Relaxed structures from a DFT study of interstitial S at the basal ⟨a⟩ edge dislocation in Ru (P63/mmc)

They can include metastable forms and reference structures, such as a clean host or a free molecule. Learned potentials proposed many of the starting structures, and made any amorphous part.

The defect in the dipole's cell (Ru744S), relaxed in PBEsol with the first 500 atoms held:
745
Lattice="41.8698 0 0 0.0729 25.5336 2.3305 0 0 9.3219" pbc="T T T"
Ru 9.901 5.577 0.554
Ru 4.471 1.298 0.74
Ru 15.733 1.311 0.733
Ru 7.262 1.406 0.698
Ru 10.095 1.443 0.69
Ru 12.938 1.419 0.696
Ru 4.173 5.471 0.749
Ru 16.022 5.474 0.738
Ru 7.103 5.578 0.681
Ru 13.245 5.621 0.669
Ru 40.768 1.008 0.784
Ru 1.676 1.15 0.764
Ru 18.534 1.159 0.763
Ru 32.416 4.92 0.789
Ru 26.981 4.971 0.786
Ru 35.134 4.976 0.785
Ru 24.264 5.072 0.781
Ru 37.849 5.077 0.781
Ru 21.541 5.201 0.775
Ru 40.57 5.202 0.775
Ru 1.43 5.335 0.768
Ru 18.815 5.339 0.767
Ru 8.628 3.496 1.405
Ru 11.547 3.532 1.365
Ru 0.19 3.17 1.537
Ru 20.036 3.173 1.536
Ru 2.963 3.311 1.514
Ru 17.249 3.324 1.504
Ru 5.788 3.47 1.456
Ru 14.428 3.473 1.461
Ru 31.063 7.032 1.546
Ru 25.691 7.139 1.548
Ru 28.376 7.061 1.546
Ru 33.751 7.065 1.547
Ru 36.436 7.144 1.549
Ru 36.339 11.405 1.531
Ru 23.187 11.537 1.545
Ru 38.963 11.541 1.546
Ru 36.548 2.911 1.566
Ru 22.799 3.031 1.552
Ru 39.3 3.033 1.553
Ru 23.013 7.254 1.551
Ru 39.115 7.257 1.551
Ru 20.35 7.39 1.56
Ru 41.782 7.389 1.557
Ru 2.553 7.53 1.575
Ru 17.712 7.539 1.58
Ru 5.15 7.698 1.622
Ru 15.136 7.723 1.636
Ru 20.576 11.691 1.563
Ru 41.578 11.687 1.561
Ru 2.316 11.837 1.58
Ru 17.971 11.848 1.583
Ru 4.92 11.984 1.602
Ru 15.368 11.998 1.605
Ru 7.533 12.089 1.621
Ru 10.146 12.115 1.636
Ru 12.755 12.094 1.623
Ru 41.43 16 1.55
Ru 2.19 16.139 1.56
Ru 18.112 16.15 1.561
Ru 4.835 16.262 1.568
Ru 7.493 16.35 1.574
Ru 15.468 16.273 1.569
Ru 10.153 16.38 1.577
Ru 12.812 16.356 1.575
Ru 7.663 7.888 1.708
Ru 12.62 7.874 1.74
Ru 10.159 7.818 1.769
Ru 11.422 5.6 2.842
Ru 8.68 5.588 2.918
Ru 8.665 1.425 3.028
Ru 11.523 1.447 3.008
Ru 14.332 1.374 3.049
Ru 5.598 5.536 3.048
Ru 39.378 0.937 3.123
Ru 0.287 1.079 3.105
Ru 19.927 1.083 3.104
Ru 3.072 1.224 3.084
Ru 17.135 1.235 3.081
Ru 5.876 1.366 3.051
Ru 33.775 4.941 3.117
Ru 25.622 5.018 3.114
Ru 36.492 5.023 3.114
Ru 22.904 5.135 3.109
Ru 39.209 5.138 3.109
Ru 0.062 5.268 3.103
Ru 20.179 5.269 3.102
Ru 2.804 5.402 3.094
Ru 17.424 5.408 3.087
Ru 14.637 5.551 3.055
Ru 28.409 9.181 3.082
Ru 31.069 9.156 3.08
Ru 33.728 9.185 3.083
Ru 25.753 9.265 3.088
Ru 36.386 9.271 3.089
Ru 23.11 9.389 3.096
Ru 39.031 9.393 3.096
Ru 20.483 9.535 3.108
Ru 41.662 9.532 3.106
Ru 2.405 9.682 3.123
Ru 17.877 9.694 3.126
Ru 38.906 13.695 3.076
Ru 20.646 13.848 3.094
Ru 41.514 13.845 3.095
Ru 2.259 13.991 3.11
Ru 18.035 14.002 3.112
Ru 4.883 14.128 3.126
Ru 15.413 14.139 3.127
Ru 7.516 14.218 3.138
Ru 12.781 14.225 3.141
Ru 10.149 14.255 3.145
Ru 41.309 18.143 3.099
Ru 2.106 18.274 3.105
Ru 18.208 18.285 3.106
Ru 4.784 18.389 3.108
Ru 15.529 18.399 3.109
Ru 7.47 18.469 3.11
Ru 10.157 18.503 3.111
Ru 12.845 18.476 3.11
Ru 41.029 22.362 3.119
Ru 1.918 22.499 3.104
Ru 18.419 22.509 3.104
Ru 4.67 22.621 3.091
Ru 15.664 22.633 3.09
Ru 7.418 22.709 3.08
Ru 10.166 22.745 3.076
Ru 12.916 22.717 3.08
Ru 4.992 9.849 3.151
Ru 15.295 9.866 3.158
Ru 7.577 9.971 3.202
Ru 10.145 9.992 3.228
Ru 12.716 9.982 3.209
Ru 10.095 3.496 3.707
Ru 12.965 3.523 3.729
Ru 4.374 3.387 3.818
Ru 15.847 3.402 3.819
Ru 7.219 3.535 3.766
Ru 6.004 24.78 3.836
Ru 14.339 24.794 3.835
Ru 8.776 24.852 3.818
Ru 11.563 24.857 3.816
Ru 37.924 2.969 3.89
Ru 21.42 3.101 3.875
Ru 40.679 3.101 3.876
Ru 1.574 3.241 3.858
Ru 18.645 3.248 3.851
Ru 29.719 7.038 3.877
Ru 32.407 7.041 3.877
Ru 27.032 7.095 3.877
Ru 35.094 7.098 3.878
Ru 24.351 7.192 3.88
Ru 37.776 7.198 3.88
Ru 21.679 7.32 3.885
Ru 40.451 7.322 3.884
Ru 1.236 7.458 3.894
Ru 19.028 7.463 3.896
Ru 3.858 7.61 3.922
Ru 16.419 7.627 3.931
Ru 37.652 11.47 3.869
Ru 21.881 11.614 3.884
Ru 40.271 11.614 3.884
Ru 1.012 11.762 3.901
Ru 19.273 11.769 3.903
Ru 3.618 11.914 3.922
Ru 16.671 11.926 3.925
Ru 6.225 12.043 3.942
Ru 14.065 12.057 3.946
Ru 40.121 15.926 3.873
Ru 0.873 16.07 3.886
Ru 19.427 16.079 3.886
Ru 3.511 16.205 3.895
Ru 16.792 16.215 3.895
Ru 6.163 16.311 3.901
Ru 14.141 16.321 3.902
Ru 8.823 16.374 3.906
Ru 11.482 16.376 3.906
Ru 0.649 20.329 3.881
Ru 3.369 20.455 3.876
Ru 16.955 20.466 3.876
Ru 6.086 20.557 3.871
Ru 8.803 20.618 3.868
Ru 11.521 20.618 3.868
Ru 14.239 20.567 3.871
Ru 39.541 24.381 3.892
Ru 0.451 24.524 3.873
Ru 19.899 24.53 3.872
Ru 3.228 24.663 3.855
Ru 17.116 24.674 3.852
Ru 6.408 7.809 3.983
Ru 13.884 7.835 4.021
Ru 8.841 12.116 3.961
Ru 11.449 12.112 3.962
Ru 8.9 7.882 4.086
Ru 11.399 7.853 4.086
Ru 10.269 5.571 5.209
Ru 13.051 5.58 5.301
Ru 40.768 1.008 5.445
Ru 1.677 1.151 5.426
Ru 18.533 1.158 5.423
Ru 4.471 1.296 5.399
Ru 15.732 1.314 5.398
Ru 7.263 1.408 5.362
Ru 10.099 1.441 5.35
Ru 12.938 1.415 5.354
Ru 32.417 4.917 5.449
Ru 26.981 4.971 5.446
Ru 35.133 4.976 5.447
Ru 24.264 5.072 5.442
Ru 37.85 5.078 5.442
Ru 21.542 5.2 5.436
Ru 40.57 5.203 5.437
Ru 1.424 5.335 5.429
Ru 18.805 5.34 5.428
Ru 4.2 5.466 5.408
Ru 16.055 5.485 5.403
Ru 6.974 5.611 5.356
Ru 27.08 9.217 5.416
Ru 29.738 9.161 5.411
Ru 32.398 9.161 5.412
Ru 35.058 9.222 5.416
Ru 24.429 9.324 5.422
Ru 37.711 9.328 5.423
Ru 21.794 9.461 5.431
Ru 40.349 9.462 5.431
Ru 1.101 9.605 5.444
Ru 19.177 9.613 5.447
Ru 40.21 13.77 5.416
Ru 0.951 13.918 5.433
Ru 19.341 13.926 5.434
Ru 3.57 14.062 5.449
Ru 0.77 18.21 5.434
Ru 3.444 18.335 5.437
Ru 16.87 18.346 5.438
Ru 6.126 18.435 5.439
Ru 14.188 18.442 5.44
Ru 8.813 18.493 5.441
Ru 11.502 18.498 5.441
Ru 0.54 22.431 5.442
Ru 3.295 22.563 5.428
Ru 17.041 22.574 5.428
Ru 6.044 22.671 5.416
Ru 8.793 22.734 5.408
Ru 11.54 22.739 5.406
Ru 14.29 22.681 5.415
Ru 3.703 9.761 5.466
Ru 16.585 9.782 5.469
Ru 6.28 9.925 5.505
Ru 14.003 9.938 5.516
Ru 16.725 14.076 5.45
Ru 6.198 14.183 5.463
Ru 8.833 14.246 5.474
Ru 14.098 14.19 5.466
Ru 11.465 14.251 5.474
Ru 8.864 9.995 5.552
Ru 11.425 9.997 5.553
Ru 8.654 3.524 6.037
Ru 5.778 3.46 6.131
Ru 11.563 3.492 6.06
Ru 14.411 3.491 6.104
Ru 10.173 24.868 6.145
Ru 36.549 2.911 6.227
Ru 22.8 3.03 6.213
Ru 39.301 3.033 6.214
Ru 0.189 3.17 6.199
Ru 20.034 3.174 6.195
Ru 2.968 3.313 6.171
Ru 17.253 3.323 6.17
Ru 31.063 7.032 6.207
Ru 25.691 7.139 6.209
Ru 28.375 7.061 6.207
Ru 33.75 7.065 6.208
Ru 36.436 7.144 6.209
Ru 23.013 7.254 6.212
Ru 39.115 7.258 6.212
Ru 20.35 7.39 6.219
Ru 41.782 7.389 6.219
Ru 2.556 7.528 6.234
Ru 17.717 7.541 6.242
Ru 36.338 11.404 6.192
Ru 23.187 11.538 6.206
Ru 38.963 11.541 6.207
Ru 20.576 11.691 6.224
Ru 41.578 11.687 6.222
Ru 2.316 11.837 6.241
Ru 17.971 11.849 6.244
Ru 41.43 15.999 6.211
Ru 2.19 16.139 6.221
Ru 18.112 16.15 6.222
Ru 4.835 16.262 6.229
Ru 7.493 16.349 6.235
Ru 15.468 16.273 6.23
Ru 10.152 16.38 6.238
Ru 12.812 16.356 6.235
Ru 41.158 20.264 6.215
Ru 2.01 20.394 6.209
Ru 18.316 20.404 6.209
Ru 4.727 20.509 6.204
Ru 15.597 20.52 6.204
Ru 7.445 20.594 6.2
Ru 10.162 20.626 6.198
Ru 12.879 20.6 6.2
Ru 40.931 24.453 6.213
Ru 1.84 24.595 6.194
Ru 18.507 24.604 6.193
Ru 4.617 24.726 6.174
Ru 15.727 24.736 6.174
Ru 7.388 24.823 6.159
Ru 12.949 24.831 6.153
Ru 5.148 7.696 6.282
Ru 15.139 7.734 6.302
Ru 4.92 11.984 6.263
Ru 15.369 11.998 6.266
Ru 7.533 12.088 6.28
Ru 10.145 12.115 6.297
Ru 12.755 12.094 6.286
Ru 10.139 7.82 6.431
Ru 7.669 7.877 6.381
Ru 12.633 7.89 6.387
Ru 8.727 5.606 7.514
Ru 11.46 5.591 7.553
Ru 3.073 1.223 7.745
Ru 17.135 1.237 7.741
Ru 5.872 1.363 7.715
Ru 8.673 1.441 7.674
Ru 11.529 1.432 7.689
Ru 14.325 1.382 7.705
Ru 5.578 5.539 7.727
Ru 14.614 5.551 7.693
Ru 28.409 9.181 7.743
Ru 31.068 9.156 7.74
Ru 33.728 9.184 7.744
Ru 25.753 9.266 7.749
Ru 38.906 13.695 7.737
Ru 7.418 22.709 7.742
Ru 10.167 22.744 7.737
Ru 12.915 22.716 7.74
Ru 39.378 0.937 7.785
Ru 0.286 1.079 7.766
Ru 19.926 1.083 7.765
Ru 33.775 4.941 7.779
Ru 25.622 5.018 7.775
Ru 36.492 5.023 7.775
Ru 22.904 5.135 7.77
Ru 39.209 5.138 7.77
Ru 0.06 5.268 7.764
Ru 20.178 5.269 7.763
Ru 2.807 5.401 7.752
Ru 17.427 5.41 7.752
Ru 36.386 9.271 7.75
Ru 23.109 9.389 7.757
Ru 39.031 9.393 7.757
Ru 20.483 9.535 7.768
Ru 41.662 9.532 7.768
Ru 2.405 9.682 7.783
Ru 17.878 9.694 7.788
Ru 4.992 9.846 7.812
Ru 15.296 9.871 7.82
Ru 20.646 13.849 7.755
Ru 41.515 13.844 7.756
Ru 2.259 13.991 7.771
Ru 18.035 14.002 7.772
Ru 4.883 14.127 7.786
Ru 15.413 14.14 7.789
Ru 7.516 14.219 7.8
Ru 12.781 14.225 7.801
Ru 10.149 14.255 7.806
Ru 41.309 18.143 7.761
Ru 2.105 18.275 7.767
Ru 18.207 18.285 7.767
Ru 4.785 18.389 7.769
Ru 15.53 18.399 7.77
Ru 7.469 18.47 7.771
Ru 10.158 18.503 7.772
Ru 12.845 18.476 7.771
Ru 41.028 22.362 7.781
Ru 1.919 22.499 7.765
Ru 18.419 22.508 7.765
Ru 4.671 22.622 7.751
Ru 15.664 22.633 7.752
Ru 7.572 9.978 7.861
Ru 10.147 9.992 7.889
Ru 12.711 9.979 7.872
Ru 7.233 3.523 8.403
Ru 10.09 3.501 8.373
Ru 12.978 3.547 8.415
Ru 21.419 3.101 8.536
Ru 40.678 3.101 8.538
Ru 1.576 3.241 8.517
Ru 18.647 3.249 8.515
Ru 4.365 3.387 8.488
Ru 15.836 3.402 8.469
Ru 29.719 7.039 8.538
Ru 32.407 7.04 8.538
Ru 27.032 7.094 8.539
Ru 35.094 7.1 8.539
Ru 24.351 7.193 8.541
Ru 37.776 7.197 8.541
Ru 21.679 7.32 8.545
Ru 40.451 7.322 8.545
Ru 37.652 11.469 8.53
Ru 21.881 11.613 8.545
Ru 40.271 11.614 8.545
Ru 40.12 15.926 8.534
Ru 0.873 16.071 8.547
Ru 19.428 16.078 8.547
Ru 0.649 20.33 8.542
Ru 3.37 20.455 8.537
Ru 16.956 20.466 8.537
Ru 6.086 20.557 8.532
Ru 8.803 20.615 8.529
Ru 11.521 20.622 8.529
Ru 14.238 20.566 8.532
Ru 0.45 24.524 8.534
Ru 19.899 24.531 8.533
Ru 3.229 24.663 8.515
Ru 17.116 24.675 8.513
Ru 6.003 24.781 8.498
Ru 8.778 24.85 8.479
Ru 14.338 24.793 8.495
Ru 11.565 24.858 8.479
Ru 37.923 2.969 8.551
Ru 1.237 7.458 8.554
Ru 19.03 7.463 8.559
Ru 3.858 7.607 8.583
Ru 16.42 7.631 8.595
Ru 1.012 11.762 8.562
Ru 19.273 11.769 8.564
Ru 3.618 11.912 8.583
Ru 16.671 11.928 8.587
Ru 6.224 12.047 8.604
Ru 8.841 12.112 8.62
Ru 11.449 12.118 8.625
Ru 14.064 12.053 8.607
Ru 3.511 16.204 8.556
Ru 16.792 16.216 8.557
Ru 6.163 16.312 8.562
Ru 14.141 16.32 8.564
Ru 8.823 16.373 8.567
Ru 11.483 16.377 8.567
Ru 39.541 24.382 8.554
Ru 6.411 7.811 8.66
Ru 13.888 7.837 8.66
Ru 8.905 7.877 8.739
Ru 11.405 7.865 8.753
Ru 27.08 9.218 10.076
Ru 29.738 9.159 10.072
Ru 32.398 9.162 10.073
Ru 35.058 9.221 10.077
Ru 24.429 9.323 10.083
Ru 37.71 9.328 10.084
Ru 21.794 9.461 10.093
Ru 40.349 9.461 10.092
Ru 1.102 9.605 10.105
Ru 19.177 9.613 10.107
Ru 3.701 9.763 10.126
Ru 16.581 9.779 10.133
Ru 40.21 13.77 10.077
Ru 0.951 13.918 10.094
Ru 19.341 13.926 10.095
Ru 3.57 14.063 10.11
Ru 16.725 14.075 10.112
Ru 6.198 14.181 10.124
Ru 8.833 14.248 10.134
Ru 11.465 14.249 10.136
Ru 14.098 14.192 10.126
Ru 0.77 18.21 10.094
Ru 3.444 18.335 10.098
Ru 16.87 18.346 10.099
Ru 6.126 18.434 10.101
Ru 14.188 18.444 10.101
Ru 8.813 18.495 10.102
Ru 11.502 18.497 10.102
Ru 0.54 22.431 10.102
Ru 3.295 22.563 10.089
Ru 17.041 22.575 10.089
Ru 6.044 22.671 10.077
Ru 8.793 22.735 10.068
Ru 11.541 22.739 10.069
Ru 14.289 22.68 10.076
Ru 6.283 9.923 10.167
Ru 14.004 9.938 10.177
Ru 8.863 10.001 10.21
Ru 11.424 9.991 10.218
Ru 4.617 24.724 10.837
Ru 15.725 24.739 10.833
Ru 7.392 24.823 10.816
Ru 12.953 24.833 10.817
Ru 10.167 24.869 10.807
Ru 41.159 20.264 10.876
Ru 2.01 20.394 10.87
Ru 18.316 20.404 10.87
Ru 4.728 20.509 10.865
Ru 15.597 20.52 10.865
Ru 7.445 20.593 10.861
Ru 10.162 20.626 10.859
Ru 12.88 20.6 10.861
Ru 40.932 24.453 10.874
Ru 1.84 24.595 10.855
Ru 18.506 24.604 10.854
Ru 29.675 0.625 0.803
Ru 26.881 0.731 0.792
Ru 32.442 0.659 0.803
Ru 35.229 0.764 0.802
Ru 24.096 0.871 0.791
Ru 38.002 0.883 0.795
Ru 21.314 1.015 0.779
Ru 29.7 4.907 0.781
Ru 28.434 11.301 1.53
Ru 31.071 11.27 1.527
Ru 33.71 11.315 1.53
Ru 25.803 11.398 1.538
Ru 28.483 15.54 1.499
Ru 31.064 15.497 1.496
Ru 33.641 15.564 1.521
Ru 25.909 15.673 1.534
Ru 36.217 15.709 1.537
Ru 23.332 15.845 1.545
Ru 38.813 15.853 1.543
Ru 28.313 2.796 1.563
Ru 31.052 2.764 1.567
Ru 33.796 2.821 1.564
Ru 25.561 2.903 1.556
Ru 20.731 16.002 1.554
Ru 29.746 19.797 2.259
Ru 28.564 17.628 2.997
Ru 31.002 17.602 2.99
Ru 33.511 17.693 3.03
Ru 31.052 0.628 3.137
Ru 28.282 0.664 3.133
Ru 33.832 0.707 3.136
Ru 25.49 0.804 3.125
Ru 36.617 0.822 3.13
Ru 22.704 0.944 3.116
Ru 28.344 4.926 3.113
Ru 31.056 4.901 3.114
Ru 28.451 13.428 3.062
Ru 31.072 13.397 3.06
Ru 33.69 13.439 3.064
Ru 25.845 13.536 3.07
Ru 36.296 13.558 3.071
Ru 23.246 13.689 3.081
Ru 26.06 17.828 3.063
Ru 36.057 17.87 3.078
Ru 23.483 18 3.088
Ru 38.669 18.002 3.093
Ru 20.856 18.148 3.099
Ru 26.697 22.072 3.136
Ru 35.535 22.114 3.139
Ru 23.922 22.231 3.125
Ru 38.296 22.233 3.124
Ru 21.16 22.372 3.11
Ru 32.734 21.979 3.165
Ru 29.698 22.014 3.321
Ru 29.773 15.5 3.821
Ru 32.36 15.496 3.842
Ru 26.938 2.844 3.892
Ru 29.683 2.773 3.899
Ru 32.423 2.784 3.897
Ru 35.173 2.864 3.892
Ru 24.18 2.967 3.883
Ru 27.117 11.338 3.863
Ru 29.752 11.277 3.856
Ru 32.39 11.278 3.858
Ru 35.026 11.355 3.863
Ru 24.492 11.463 3.873
Ru 27.189 15.578 3.86
Ru 34.928 15.635 3.861
Ru 24.624 15.762 3.868
Ru 37.513 15.78 3.869
Ru 22.035 15.925 3.879
Ru 27.786 19.903 3.939
Ru 34.383 19.958 3.918
Ru 25.084 20.062 3.897
Ru 37.12 20.072 3.897
Ru 22.361 20.203 3.885
Ru 39.819 20.194 3.889
Ru 19.66 20.338 3.881
Ru 31.188 24.01 3.944
Ru 28.261 24.092 3.909
Ru 33.987 24.14 3.901
Ru 25.463 24.244 3.889
Ru 36.788 24.265 3.895
Ru 22.666 24.391 3.88
Ru 31.669 19.816 4.034
Ru 29.846 17.595 5.303
Ru 32.275 17.615 5.345
Ru 21.314 1.015 5.441
Ru 29.7 4.904 5.444
Ru 29.762 13.392 5.392
Ru 32.383 13.402 5.395
Ru 27.149 13.465 5.399
Ru 34.994 13.494 5.399
Ru 24.547 13.612 5.407
Ru 37.598 13.627 5.406
Ru 21.947 13.769 5.419
Ru 27.328 17.732 5.369
Ru 34.787 17.788 5.393
Ru 24.784 17.92 5.406
Ru 37.362 17.937 5.418
Ru 22.172 18.075 5.423
Ru 39.987 18.067 5.428
Ru 19.53 18.215 5.433
Ru 22.535 22.303 5.445
Ru 39.671 22.298 5.448
Ru 19.785 22.442 5.437
Ru 29.668 0.619 5.464
Ru 26.888 0.728 5.467
Ru 32.443 0.653 5.466
Ru 35.228 0.765 5.463
Ru 24.096 0.874 5.451
Ru 38.004 0.883 5.456
Ru 28.12 22.009 5.497
Ru 34.137 22.059 5.475
Ru 25.313 22.162 5.463
Ru 36.92 22.173 5.461
Ru 31.219 21.869 5.566
Ru 28.313 2.794 6.225
Ru 31.052 2.763 6.228
Ru 33.795 2.818 6.225
Ru 25.561 2.901 6.218
Ru 28.434 11.299 6.19
Ru 31.072 11.272 6.187
Ru 33.71 11.31 6.192
Ru 25.803 11.395 6.199
Ru 28.488 15.543 6.158
Ru 31.069 15.49 6.152
Ru 33.644 15.564 6.187
Ru 25.917 15.679 6.191
Ru 36.217 15.71 6.196
Ru 23.334 15.846 6.205
Ru 38.813 15.852 6.204
Ru 20.732 16.001 6.214
Ru 29.217 19.814 6.225
Ru 26.467 20.007 6.232
Ru 35.748 20.019 6.234
Ru 23.712 20.133 6.217
Ru 38.474 20.133 6.221
Ru 21.012 20.271 6.212
Ru 29.721 24.033 6.24
Ru 32.565 24.065 6.237
Ru 26.862 24.174 6.23
Ru 35.392 24.209 6.228
Ru 24.061 24.322 6.214
Ru 38.172 24.326 6.223
Ru 21.279 24.463 6.207
Ru 33.056 19.898 6.269
Ru 30.989 17.578 7.614
Ru 28.454 13.426 7.723
Ru 31.072 13.388 7.722
Ru 33.689 13.446 7.727
Ru 25.844 13.535 7.728
Ru 36.295 13.559 7.731
Ru 23.247 13.69 7.742
Ru 28.577 17.609 7.669
Ru 33.504 17.743 7.704
Ru 26.059 17.849 7.71
Ru 36.06 17.866 7.737
Ru 23.478 17.999 7.746
Ru 31.051 0.616 7.796
Ru 28.288 0.654 7.794
Ru 33.835 0.708 7.799
Ru 25.493 0.799 7.789
Ru 36.615 0.821 7.792
Ru 22.706 0.943 7.778
Ru 28.345 4.926 7.773
Ru 31.055 4.898 7.774
Ru 38.67 18.002 7.754
Ru 20.855 18.146 7.76
Ru 29.665 21.886 7.83
Ru 32.786 21.992 7.812
Ru 26.68 22.1 7.801
Ru 35.54 22.123 7.802
Ru 23.914 22.234 7.782
Ru 38.302 22.234 7.784
Ru 21.156 22.373 7.772
Ru 26.941 2.846 8.55
Ru 24.181 2.966 8.544
Ru 27.117 11.338 8.523
Ru 29.752 11.274 8.519
Ru 32.392 11.28 8.518
Ru 35.026 11.354 8.524
Ru 24.492 11.462 8.534
Ru 29.776 15.496 8.495
Ru 32.351 15.519 8.492
Ru 27.195 15.582 8.504
Ru 34.924 15.637 8.519
Ru 24.626 15.762 8.529
Ru 37.512 15.781 8.531
Ru 22.035 15.924 8.541
Ru 31.768 19.771 8.542
Ru 27.712 19.866 8.508
Ru 22.354 20.203 8.545
Ru 19.66 20.338 8.542
Ru 22.669 24.392 8.542
Ru 29.684 2.765 8.558
Ru 32.42 2.788 8.557
Ru 35.173 2.865 8.554
Ru 34.448 19.953 8.593
Ru 25.051 20.06 8.555
Ru 37.131 20.072 8.556
Ru 39.821 20.193 8.551
Ru 31.156 24.01 8.57
Ru 28.299 24.051 8.571
Ru 34.001 24.146 8.569
Ru 25.452 24.247 8.557
Ru 36.788 24.267 8.557
S 29.743 20.14 9.408
Ru 29.802 17.62 10.001
Ru 32.28 17.597 10.022
Ru 27.303 17.693 10.017
Ru 29.761 13.393 10.054
Ru 32.38 13.402 10.052
Ru 27.147 13.466 10.056
Ru 34.994 13.493 10.058
Ru 24.545 13.609 10.066
Ru 37.598 13.627 10.067
Ru 21.946 13.768 10.08
Ru 34.785 17.78 10.055
Ru 24.768 17.912 10.067
Ru 37.363 17.934 10.081
Ru 22.171 18.076 10.088
Ru 39.988 18.068 10.089
Ru 19.531 18.215 10.094
Ru 34.115 22.048 10.145
Ru 25.324 22.151 10.12
Ru 36.925 22.171 10.12
Ru 22.535 22.301 10.108
Ru 39.669 22.298 10.111
Ru 19.786 22.443 10.098
Ru 28.126 21.942 10.199
Ru 31.313 21.887 10.198
Ru 33.014 19.877 10.947
Ru 26.41 19.955 10.906
Ru 35.739 20.02 10.896
Ru 23.738 20.136 10.875
Ru 38.47 20.132 10.884
Ru 21.01 20.271 10.875
Ru 29.732 23.99 10.917
Ru 26.879 24.15 10.884
Ru 32.569 24.076 10.896
Ru 35.391 24.201 10.891
Ru 24.065 24.316 10.877
Ru 38.171 24.326 10.886
Ru 21.28 24.462 10.868
